Relaxed structures from a DFT study of interstitial Fe in Al2O3 (R-3c)

They can include metastable forms, forms that only their symmetry keeps from distorting, and reference structures, such as a clean host or a free molecule. Many lattices were held, and may come from another functional. Learned potentials proposed many of the starting structures, and made any amorphous part.

A supercell with the defect (76 Al, 1 Fe and 114 O atoms, charge -1, net moment 1 μB), relaxed in HSE06:
191
Lattice="4.7596 10.9917 -4.3321 7.1393 -9.6178 -4.3321 -11.8989 -1.374 -4.3321" pbc="T T T"
Al -0.004 -0.005 -11.077
Al -0.001 -2.753 -10.595
Al -2.375 1.394 -10.609
Al 2.377 1.363 -10.592
O -3.034 -2.917 -9.852
O -3.104 -5.41 -9.759
O -0.893 -4.145 -9.757
O 1.651 -2.857 -9.751
O -0.734 -1.27 -9.765
O 4.026 -1.26 -9.752
O -3.319 0.046 -9.84
O 1.454 -0.009 -9.752
O -0.722 1.27 -9.776
O -3.106 2.88 -9.761
O -3.098 5.398 -9.753
O 6.212 0.001 -9.732
O 4.014 1.257 -9.744
O 1.646 2.837 -9.742
O -0.919 4.122 -9.744
Al -4.75 -5.51 -8.915
Al 0.017 -5.502 -8.907
Al -2.408 -1.356 -8.92
Al 2.38 -1.376 -8.91
Al 7.133 -1.387 -8.9
Al -0.011 2.734 -8.902
Al 4.753 2.746 -8.915
Al -4.752 2.774 -8.901
Al -2.355 6.885 -8.911
Al -4.828 0.034 -8.62
Al -2.345 -4.14 -8.471
Al -4.756 -8.252 -8.422
Al 2.385 -4.119 -8.432
Al -0.008 -0.009 -8.437
Al 4.75 -0.002 -8.43
Al 9.529 0.003 -8.423
Al -2.375 4.12 -8.418
Al 2.363 4.08 -8.419
Al -4.752 8.243 -8.427
O -4.074 -1.607 -8.243
O -1.64 -0.1 -7.651
O -3.834 -9.628 -7.587
O -1.665 -8.354 -7.579
O -6.409 -8.345 -7.587
O -4.033 -6.781 -7.574
O 0.725 -6.743 -7.568
O -6.211 -5.492 -7.588
O -1.453 -5.506 -7.579
O 3.302 -5.481 -7.574
O -3.988 -4.308 -7.613
O 0.74 -4.239 -7.582
O 5.488 -4.232 -7.575
O -6.479 -2.652 -7.606
O -1.64 -2.681 -7.574
O 3.108 -2.637 -7.589
O 7.86 -2.644 -7.597
O 0.922 -1.384 -7.584
O 5.675 -1.386 -7.607
O 10.461 -1.381 -7.604
O -6.458 -0.092 -7.617
O 3.102 -0.114 -7.582
O 7.869 -0.112 -7.6
O -4.03 1.538 -7.611
O 0.726 1.475 -7.587
O 5.47 1.518 -7.633
O 10.255 1.495 -7.594
O -1.462 2.736 -7.581
O 3.29 2.739 -7.579
O -6.221 2.758 -7.576
O 8.059 2.771 -7.614
O -4.03 4.037 -7.59
O 0.72 3.993 -7.573
O 5.476 4.025 -7.583
O -6.403 5.609 -7.583
O -1.645 5.602 -7.587
O 3.114 5.56 -7.556
O -3.833 6.875 -7.585
O -6.402 8.132 -7.584
O -1.638 8.113 -7.562
O -4.022 9.731 -7.587
O 0.923 6.835 -7.512
Al -4.761 -2.832 -6.974
Al 9.518 -2.755 -6.773
Al 4.763 -2.736 -6.75
Al 7.127 1.389 -6.831
Al -7.135 -6.857 -6.737
Al -2.384 -6.876 -6.734
Al 2.376 -6.844 -6.717
Al 0.028 -2.771 -6.74
Al -2.385 1.306 -6.742
Al -7.142 1.383 -6.731
Al 2.364 1.367 -6.736
Al -4.754 5.507 -6.742
Al -0.004 5.485 -6.725
Al 4.765 5.493 -6.721
Al -2.368 9.618 -6.744
Fe -4.247 -0.77 -6.589
Al -0.004 -5.505 -6.258
Al 4.763 -5.488 -6.261
Al 2.371 -1.377 -6.266
Al -9.523 2.741 -6.26
Al -0.02 2.736 -6.26
Al -4.745 2.754 -6.256
Al 4.737 2.754 -6.275
Al -2.371 6.877 -6.266
Al 7.145 6.877 -6.254
Al 2.384 -9.606 -6.198
Al -4.747 -5.505 -6.243
Al -7.112 -1.367 -6.237
Al 7.15 -1.341 -6.242
Al 2.367 6.869 -6.217
Al -2.343 -1.636 -6.123
O 6.255 0.179 -5.604
O -5.475 -3.99 -5.453
O 6.393 2.687 -5.458
O 4.039 -9.721 -5.394
O 1.652 -8.108 -5.389
O 6.411 -8.127 -5.416
O -0.926 -6.882 -5.417
O 3.843 -6.846 -5.409
O -3.104 -5.654 -5.395
O 1.652 -5.599 -5.411
O 6.411 -5.607 -5.416
O -0.7 -4.04 -5.386
O 4.034 -4.007 -5.415
O 1.467 -2.756 -5.417
O -8.066 -2.746 -5.419
O 6.227 -2.73 -5.409
O -10.249 -1.484 -5.415
O -0.696 -1.515 -5.387
O 4.01 -1.496 -5.432
O -7.882 0.13 -5.417
O 1.638 0.105 -5.418
O -10.446 1.368 -5.415
O -5.709 1.43 -5.373
O -0.923 1.365 -5.414
O 3.805 1.386 -5.426
O -7.881 2.645 -5.41
O 1.634 2.633 -5.413
O -3.107 2.677 -5.411
O -5.477 4.242 -5.415
O -0.731 4.23 -5.411
O 4.029 4.227 -5.408
O -3.298 5.51 -5.416
O 1.46 5.48 -5.391
O 6.22 5.505 -5.412
O -0.736 6.744 -5.405
O 4.034 6.742 -5.397
O 1.653 8.359 -5.394
O 6.411 8.357 -5.416
O 3.844 9.625 -5.404
O -3.134 0.228 -5.277
O -3.18 -2.897 -5.177
O -5.632 -1.386 -5.166
Al 4.76 -8.229 -4.578
Al 2.38 -4.12 -4.569
Al -9.519 -0.002 -4.576
Al -0.008 0.001 -4.565
Al 4.718 0 -4.594
Al -2.383 4.134 -4.578
Al 2.378 4.112 -4.569
Al 4.764 8.243 -4.574
Al -2.326 -4.232 -4.479
Al -4.807 0.08 -4.428
Al 2.37 -6.853 -4.089
Al 0.01 -2.758 -4.065
Al 4.737 -2.761 -4.108
Al -4.714 -2.738 -4.128
Al -7.163 1.395 -4.081
Al -2.393 1.397 -4.071
Al 2.369 1.378 -4.091
Al -0.001 5.491 -4.088
Al 4.76 5.496 -4.084
O 3.098 -2.862 -3.252
O 3.282 0.006 -3.257
O 3.109 5.377 -3.253
O 3.111 -5.376 -3.249
O 0.93 -4.129 -3.237
O -1.595 -2.889 -3.162
O 0.736 -1.262 -3.242
O -4.032 -1.241 -3.191
O -1.452 0 -3.234
O -6.241 0.074 -3.157
O -4.036 1.301 -3.177
O 0.724 1.264 -3.247
O -1.649 2.868 -3.242
O 3.098 2.864 -3.247
O 0.916 4.115 -3.245
Al -2.375 -1.383 -2.397
Al 2.387 -1.366 -2.407
Al -0.001 2.747 -2.403
Al 0 -0.002 -1.923

A supercell with the defect (76 Al, 1 Fe and 114 O atoms, charge -1, net moment 3 μB), relaxed in HSE06:
191
Lattice="4.7596 10.9917 -4.3321 7.1393 -9.6178 -4.3321 -11.8989 -1.374 -4.3321" pbc="T T T"
Al 0 -0.011 -11.051
Al -0.014 -2.746 -10.568
Al 2.374 1.376 -10.588
Al -2.385 1.374 -10.47
O 4.025 -1.269 -9.757
O -3.11 -5.385 -9.739
O -0.915 -4.139 -9.744
O -3.111 -2.875 -9.74
O 1.658 -2.879 -9.748
O -0.729 -1.26 -9.719
O -3.309 -0.003 -9.705
O 1.463 0.007 -9.743
O 6.191 -0.015 -9.746
O -0.725 1.267 -9.707
O 4.022 1.258 -9.749
O -3.109 2.892 -9.723
O 1.65 2.868 -9.743
O -0.915 4.147 -9.74
O -3.109 5.399 -9.746
O 8.623 1.353 -9.499
Al -4.756 -5.479 -8.896
Al 0.002 -5.504 -8.912
Al 2.387 -1.381 -8.916
Al 7.152 -1.372 -8.899
Al 4.753 2.737 -8.905
Al -4.785 2.758 -8.929
Al 0.006 2.766 -8.906
Al -2.378 6.888 -8.905
Al -2.393 -1.407 -8.836
Al 9.521 -0.015 -8.484
Al -4.746 -8.216 -8.386
Al -2.378 -4.13 -8.421
Al 2.406 -4.134 -8.433
Al -4.777 -0.012 -8.423
Al 0.017 -0.012 -8.416
Al 4.762 -0.008 -8.424
Al 2.384 4.123 -8.417
Al -2.393 4.154 -8.423
Al -4.766 8.238 -8.42
O -4.07 1.546 -7.674
O -3.832 -9.612 -7.551
O -1.664 -8.354 -7.578
O 0.716 -6.766 -7.581
O -4.023 -6.745 -7.564
O -6.214 -5.483 -7.57
O -1.455 -5.509 -7.582
O 3.311 -5.508 -7.573
O 0.754 -4.273 -7.605
O -4.028 -4.233 -7.57
O 5.496 -4.219 -7.582
O -1.642 -2.671 -7.611
O -6.415 -2.632 -7.581
O 3.136 -2.649 -7.594
O 7.863 -2.646 -7.571
O -3.862 -1.391 -7.625
O 0.974 -1.401 -7.639
O 5.681 -1.375 -7.583
O -6.428 -0.11 -7.581
O -1.638 -0.122 -7.558
O 3.121 -0.117 -7.584
O 0.737 1.49 -7.589
O 5.489 1.486 -7.591
O 3.299 2.74 -7.582
O -6.242 2.757 -7.588
O -1.462 2.775 -7.62
O -4.046 4.034 -7.59
O 0.729 4.017 -7.58
O 5.472 4.012 -7.582
O -6.412 5.593 -7.577
O -1.646 5.617 -7.578
O 3.104 5.598 -7.578
O -3.835 6.868 -7.58
O 0.93 6.882 -7.582
O -1.658 8.132 -7.583
O -4.038 9.728 -7.585
O -6.397 -8.331 -7.504
O 10.44 -1.389 -7.539
O 7.864 -0.126 -7.548
O 10.232 1.492 -7.502
O 8.037 2.815 -7.467
O -6.381 8.12 -7.525
Al -2.423 1.401 -6.905
Al 0.024 -2.8 -6.843
Al -2.378 -6.866 -6.73
Al 2.361 -6.868 -6.74
Al -7.136 -6.846 -6.716
Al -4.733 -2.717 -6.747
Al 4.772 -2.743 -6.738
Al 9.513 -2.742 -6.729
Al -7.162 1.375 -6.745
Al 2.38 1.36 -6.741
Al 7.135 1.366 -6.728
Al -4.764 5.501 -6.737
Al 0.012 5.511 -6.733
Al 4.745 5.503 -6.739
Al -2.395 9.612 -6.742
Al -4.753 -5.476 -6.25
Al 0.003 -5.524 -6.259
Al -7.161 -1.384 -6.269
Al 2.383 -1.403 -6.267
Al 7.148 -1.367 -6.254
Al 4.748 2.745 -6.26
Al -9.521 2.76 -6.261
Al -4.784 2.756 -6.283
Al 0.003 2.76 -6.272
Al -2.376 6.865 -6.256
Al 7.133 6.878 -6.262
Al 2.366 -9.654 -6.23
Al 4.793 -5.482 -6.249
Al 2.378 6.928 -6.245
Al -2.282 -1.28 -6.046
O -3.407 0.247 -5.705
O -0.476 -1.63 -5.612
O -0.931 1.396 -5.509
O -3.113 2.673 -5.466
O 1.639 -8.128 -5.417
O -0.925 -6.885 -5.415
O 3.861 -6.876 -5.384
O -3.103 -5.603 -5.41
O 1.665 -5.629 -5.416
O 6.428 -5.589 -5.39
O -0.709 -4.069 -5.428
O -5.479 -3.999 -5.408
O 4.064 -4.019 -5.405
O 1.555 -2.824 -5.438
O -8.073 -2.748 -5.415
O -3.281 -2.721 -5.403
O 6.223 -2.737 -5.407
O -10.259 -1.496 -5.413
O -5.523 -1.5 -5.422
O 4.034 -1.49 -5.417
O -7.889 0.106 -5.422
O 1.654 0.101 -5.434
O 6.391 0.116 -5.422
O -10.423 1.384 -5.415
O -5.743 1.404 -5.425
O 3.828 1.37 -5.419
O -7.888 2.641 -5.416
O 1.646 2.637 -5.423
O 6.382 2.633 -5.419
O -5.486 4.224 -5.419
O -0.724 4.237 -5.418
O 4.022 4.229 -5.416
O -3.293 5.487 -5.413
O 1.459 5.506 -5.418
O 6.21 5.499 -5.427
O 4.03 6.746 -5.408
O -0.729 6.761 -5.415
O 6.412 8.347 -5.406
O 1.637 8.363 -5.397
O 6.48 -8.084 -5.262
O 3.901 9.568 -5.251
Al -2.357 -4.128 -4.574
Al 2.423 -4.15 -4.572
Al -0.021 -0.056 -4.63
Al -9.534 -0.008 -4.574
Al -4.857 0.002 -4.606
Al 4.749 -0.001 -4.578
Al -2.367 4.111 -4.562
Al 2.373 4.123 -4.579
Al 4.772 8.207 -4.523
O -1.811 -0.513 -4.353
Al -2.455 1.243 -4.438
Al 4.732 -8.217 -4.309
Al 0.063 -2.793 -4.179
Al 2.354 -6.87 -4.078
Al -4.763 -2.748 -4.09
Al 4.765 -2.738 -4.086
Al -7.172 1.38 -4.096
Al 2.354 1.365 -4.099
Al 0.003 5.502 -4.092
Al 4.741 5.493 -4.094
O 0.94 -4.141 -3.257
O -1.6 -2.899 -3.281
O 0.697 -1.286 -3.277
O -4.082 -1.248 -3.259
O -6.254 0.001 -3.256
O 3.284 -0.007 -3.255
O -4.087 1.271 -3.289
O 0.702 1.25 -3.275
O 3.096 2.856 -3.258
O 3.119 -5.386 -3.248
O 3.115 -2.86 -3.239
O -1.619 2.913 -3.221
O 0.928 4.127 -3.249
O 3.1 5.383 -3.247
Al -2.248 -1.249 -2.785
Al 2.349 -1.376 -2.413
Al 0.043 2.742 -2.4
Fe -2.205 1.092 -2.24
Al -0.062 -0.063 -1.841
